Relaxed structures from a DFT study of SiH4 adsorbed on bare Ir(111)

They can include metastable forms and reference structures, such as a clean host or a free molecule. Learned potentials proposed many of the starting structures, and made any amorphous part.

A slab (H4Ir64Si), relaxed in r2SCAN+rVV10 with the first 32 atoms held:
69
Lattice="10.8437 0 0 -5.4218 9.3909 0 0 0 24" pbc="T T F"
Ir 0 1.565 5
Ir 2.711 1.565 5
Ir 5.422 1.565 5
Ir 8.133 1.565 5
Ir -1.355 3.913 5
Ir 1.355 3.913 5
Ir 4.066 3.913 5
Ir 6.777 3.913 5
Ir -2.711 6.261 5
Ir 0 6.261 5
Ir 2.711 6.261 5
Ir 5.422 6.261 5
Ir -4.066 8.608 5
Ir -1.355 8.608 5
Ir 1.355 8.608 5
Ir 4.066 8.608 5
Ir 1.355 0.783 7.213
Ir 4.066 0.783 7.213
Ir 6.777 0.783 7.213
Ir 9.488 0.783 7.213
Ir 0 3.13 7.213
Ir 2.711 3.13 7.213
Ir 5.422 3.13 7.213
Ir 8.133 3.13 7.213
Ir -1.355 5.478 7.213
Ir 1.355 5.478 7.213
Ir 4.066 5.478 7.213
Ir 6.777 5.478 7.213
Ir -2.711 7.826 7.213
Ir 0 7.826 7.213
Ir 2.711 7.826 7.213
Ir 5.422 7.826 7.213
Ir -1.355 2.347 9.386
Ir 4.077 2.349 9.393
Ir 6.785 2.339 9.381
Ir 1.363 2.36 9.384
Ir -2.699 4.693 9.381
Ir 0.016 4.712 9.404
Ir 2.709 4.714 9.402
Ir 5.424 4.694 9.379
Ir -1.329 7.039 9.402
Ir 1.358 7.042 9.424
Ir 4.05 7.036 9.402
Ir 6.782 7.034 9.393
Ir -2.693 9.38 9.383
Ir 0.017 9.37 9.403
Ir 2.705 9.369 9.404
Ir 5.415 9.378 9.384
Ir 0.008 1.561 11.558
Ir 2.704 1.561 11.556
Ir 5.409 1.596 11.554
Ir 8.156 1.589 11.552
Ir -1.364 3.881 11.552
Ir 1.359 3.866 11.556
Ir 4.088 3.881 11.555
Ir 6.784 3.909 11.555
Ir -2.744 6.257 11.554
Ir 5.461 6.258 11.555
Ir -4.067 8.617 11.556
Ir -1.401 8.635 11.557
Ir 4.108 8.629 11.556
Ir -0.093 6.206 11.734
Ir 2.816 6.2 11.739
Ir 1.356 8.716 11.734
H -0.576 5.958 13.237
H 1.333 9.261 13.237
H 3.268 5.939 13.252
Si 1.36 7.041 13.313
H 1.358 7.042 14.787

A slab (H4Ir64Si), relaxed in r2SCAN+rVV10 with the first 32 atoms held:
69
Lattice="10.8437 0 0 -5.4218 9.3909 0 0 0 24" pbc="T T F"
Ir 0 1.565 5
Ir 2.711 1.565 5
Ir 5.422 1.565 5
Ir 8.133 1.565 5
Ir -1.355 3.913 5
Ir 1.355 3.913 5
Ir 4.066 3.913 5
Ir 6.777 3.913 5
Ir -2.711 6.261 5
Ir 0 6.261 5
Ir 2.711 6.261 5
Ir 5.422 6.261 5
Ir -4.066 8.608 5
Ir -1.355 8.608 5
Ir 1.355 8.608 5
Ir 4.066 8.608 5
Ir 1.355 0.783 7.213
Ir 4.066 0.783 7.213
Ir 6.777 0.783 7.213
Ir 9.488 0.783 7.213
Ir 0 3.13 7.213
Ir 2.711 3.13 7.213
Ir 5.422 3.13 7.213
Ir 8.133 3.13 7.213
Ir -1.355 5.478 7.213
Ir 1.355 5.478 7.213
Ir 4.066 5.478 7.213
Ir 6.777 5.478 7.213
Ir -2.711 7.826 7.213
Ir 0 7.826 7.213
Ir 2.711 7.826 7.213
Ir 5.422 7.826 7.213
Ir -1.337 2.337 9.383
Ir 1.371 2.327 9.403
Ir 4.06 2.325 9.405
Ir 6.771 2.335 9.384
Ir -2.704 4.707 9.384
Ir 0.01 4.696 9.394
Ir 2.718 4.686 9.381
Ir 5.422 4.695 9.387
Ir 1.358 7.042 9.379
Ir 4.078 7.041 9.381
Ir -4.05 7.06 9.404
Ir -1.357 7.061 9.402
Ir -5.396 9.387 9.402
Ir -2.709 9.389 9.425
Ir -0.017 9.383 9.403
Ir 2.715 9.381 9.394
Ir -0.046 1.592 11.558
Ir 5.464 1.586 11.558
Ir 8.132 1.573 11.557
Ir -1.363 3.909 11.557
Ir 1.342 3.943 11.555
Ir 4.09 3.936 11.553
Ir 6.785 3.908 11.558
Ir -2.708 6.214 11.557
Ir 0.022 6.227 11.556
Ir 5.413 6.229 11.553
Ir 2.717 6.257 11.555
Ir 1.395 8.605 11.556
Ir 4.034 8.604 11.555
Ir 2.712 1.672 11.735
Ir -1.25 8.547 11.739
Ir -4.159 8.554 11.736
H 2.672 2.22 13.236
H -4.655 8.311 13.235
H -0.796 8.284 13.25
Si -2.704 9.386 13.314
H -2.703 9.388 14.787

A slab (H4Ir64Si), relaxed in rev-vdW-DF2 with the first 32 atoms held:
69
Lattice="10.9141 0 0 -5.4571 9.4519 0 0 0 24.156" pbc="T T F"
Ir 0 1.575 5.033
Ir 2.729 1.575 5.033
Ir 5.457 1.575 5.033
Ir 8.186 1.575 5.033
Ir -1.364 3.938 5.033
Ir 1.364 3.938 5.033
Ir 4.092 3.938 5.033
Ir 6.821 3.938 5.033
Ir -2.729 6.302 5.033
Ir 0 6.302 5.033
Ir 2.729 6.302 5.033
Ir 5.457 6.302 5.033
Ir -4.092 8.664 5.033
Ir -1.364 8.664 5.033
Ir 1.364 8.664 5.033
Ir 4.092 8.664 5.033
Ir 1.364 0.788 7.26
Ir 4.092 0.788 7.26
Ir 6.821 0.788 7.26
Ir 9.55 0.788 7.26
Ir 0 3.15 7.26
Ir 2.729 3.15 7.26
Ir 5.457 3.15 7.26
Ir 8.186 3.15 7.26
Ir -1.364 5.514 7.26
Ir 1.364 5.514 7.26
Ir 4.092 5.514 7.26
Ir 6.821 5.514 7.26
Ir -2.729 7.877 7.26
Ir 0 7.877 7.26
Ir 2.729 7.877 7.26
Ir 5.457 7.877 7.26
Ir -1.366 2.364 9.446
Ir 1.369 2.375 9.445
Ir 6.825 2.357 9.444
Ir -2.721 4.726 9.444
Ir 5.458 4.725 9.447
Ir -2.714 9.443 9.445
Ir 5.449 9.442 9.445
Ir 4.101 2.366 9.453
Ir 0.012 4.744 9.467
Ir 2.727 4.737 9.454
Ir -1.339 7.086 9.467
Ir 1.371 7.085 9.484
Ir 4.083 7.085 9.454
Ir 6.822 7.08 9.453
Ir 0.015 9.432 9.467
Ir 2.719 9.432 9.467
Ir 0.002 1.574 11.633
Ir 2.716 1.575 11.632
Ir 5.437 1.611 11.632
Ir 8.204 1.599 11.629
Ir -1.375 3.91 11.629
Ir 1.357 3.893 11.635
Ir 6.835 3.931 11.633
Ir -2.77 6.301 11.632
Ir -4.099 8.676 11.632
Ir -1.415 8.694 11.637
Ir 4.128 8.694 11.635
Ir 4.102 3.901 11.657
Ir 2.775 6.274 11.732
Ir 5.494 6.312 11.656
Ir -0.094 6.256 11.81
Ir 1.356 8.768 11.81
H 4.062 5.527 12.749
H -0.612 6.028 13.318
H 1.295 9.33 13.318
Si 1.413 7.061 13.405
H 1.371 7.085 14.894

A slab (H4Ir64Si), relaxed in vdW-DF2 with the first 32 atoms held:
69
Lattice="11.2731 0 0 -5.6365 9.7628 0 0 0 24.9504" pbc="T T F"
Ir 0 1.627 5.198
Ir 2.818 1.627 5.198
Ir 5.637 1.627 5.198
Ir 8.455 1.627 5.198
Ir -1.409 4.068 5.198
Ir 1.409 4.068 5.198
Ir 4.227 4.068 5.198
Ir 7.045 4.068 5.198
Ir -2.818 6.509 5.198
Ir 0 6.509 5.198
Ir 2.818 6.509 5.198
Ir 5.637 6.509 5.198
Ir -4.227 8.949 5.198
Ir -1.409 8.949 5.198
Ir 1.409 8.949 5.198
Ir 4.227 8.949 5.198
Ir 1.409 0.814 7.499
Ir 4.227 0.814 7.499
Ir 7.045 0.814 7.499
Ir 9.864 0.814 7.499
Ir 0 3.254 7.499
Ir 2.818 3.254 7.499
Ir 5.637 3.254 7.499
Ir 8.455 3.254 7.499
Ir -1.409 5.695 7.499
Ir 1.409 5.695 7.499
Ir 4.227 5.695 7.499
Ir 7.045 5.695 7.499
Ir -2.818 8.136 7.499
Ir 0 8.136 7.499
Ir 2.818 8.136 7.499
Ir 5.637 8.136 7.499
Ir 7.047 2.433 9.747
Ir 1.411 2.459 9.747
Ir -2.81 4.885 9.746
Ir 5.635 4.886 9.748
Ir -2.802 9.751 9.747
Ir 5.623 9.752 9.746
Ir 4.234 2.445 9.757
Ir 9.859 2.446 9.751
Ir 0.014 4.91 9.779
Ir 2.811 4.906 9.759
Ir -1.379 7.319 9.78
Ir 1.416 7.32 9.802
Ir 4.212 7.318 9.766
Ir 7.043 7.314 9.76
Ir 0.017 9.734 9.776
Ir 2.801 9.735 9.777
Ir 0.005 1.631 12.008
Ir 2.802 1.626 12.01
Ir 5.61 1.666 12.008
Ir 8.472 1.657 12.003
Ir -1.423 4.032 12.006
Ir 1.409 4.023 12.012
Ir 4.227 4.021 12.003
Ir 7.049 4.063 12.011
Ir -2.877 6.51 12.006
Ir -4.233 8.968 12.009
Ir -1.468 8.984 12.016
Ir 4.264 9.011 12.006
Ir 5.676 6.511 12.067
Ir 2.889 6.451 12.18
Ir -0.117 6.45 12.252
Ir 1.394 9.081 12.27
H 4.252 6.461 13.285
H -0.652 6.221 13.759
Si 1.453 7.279 13.818
H 1.336 9.647 13.778
H 1.427 7.299 15.296

A slab (H4Ir64Si), relaxed in RPBE with the first 32 atoms held:
69
Lattice="10.9911 0 0 -5.4956 9.5186 0 0 0 24.3264" pbc="T T F"
Ir 0 1.586 5.068
Ir 2.748 1.586 5.068
Ir 5.496 1.586 5.068
Ir 8.244 1.586 5.068
Ir -1.373 3.966 5.068
Ir 1.373 3.966 5.068
Ir 4.121 3.966 5.068
Ir 6.869 3.966 5.068
Ir -2.748 6.346 5.068
Ir 0 6.346 5.068
Ir 2.748 6.346 5.068
Ir 5.496 6.346 5.068
Ir -4.121 8.725 5.068
Ir -1.373 8.725 5.068
Ir 1.373 8.725 5.068
Ir 4.121 8.725 5.068
Ir 1.373 0.794 7.311
Ir 4.121 0.794 7.311
Ir 6.869 0.794 7.311
Ir 9.617 0.794 7.311
Ir 0 3.173 7.311
Ir 2.748 3.173 7.311
Ir 5.496 3.173 7.311
Ir 8.244 3.173 7.311
Ir -1.373 5.553 7.311
Ir 1.373 5.553 7.311
Ir 4.121 5.553 7.311
Ir 6.869 5.553 7.311
Ir -2.748 7.932 7.311
Ir 0 7.932 7.311
Ir 2.748 7.932 7.311
Ir 5.496 7.932 7.311
Ir -1.375 2.381 9.509
Ir 1.379 2.393 9.508
Ir 4.13 2.383 9.517
Ir 6.873 2.373 9.507
Ir -2.74 4.759 9.507
Ir 0.013 4.778 9.531
Ir 2.746 4.771 9.518
Ir 5.497 4.759 9.51
Ir -1.347 7.136 9.532
Ir 1.382 7.134 9.546
Ir 4.111 7.135 9.518
Ir 6.871 7.13 9.516
Ir -2.731 9.509 9.508
Ir 0.016 9.497 9.532
Ir 2.738 9.498 9.531
Ir 5.486 9.507 9.508
Ir 0.003 1.585 11.71
Ir 2.735 1.586 11.71
Ir 5.476 1.623 11.71
Ir 8.261 1.611 11.706
Ir -1.386 3.938 11.706
Ir 1.365 3.918 11.712
Ir 4.132 3.929 11.736
Ir 6.884 3.958 11.71
Ir -2.79 6.345 11.709
Ir 5.534 6.356 11.736
Ir -4.128 8.737 11.709
Ir -1.427 8.756 11.714
Ir 4.159 8.757 11.713
Ir 2.796 6.318 11.822
Ir -0.097 6.3 11.904
Ir 1.365 8.832 11.905
H 4.095 5.565 12.818
H -0.562 6.085 13.43
H 1.318 9.342 13.43
Si 1.424 7.11 13.497
H 1.383 7.132 14.988
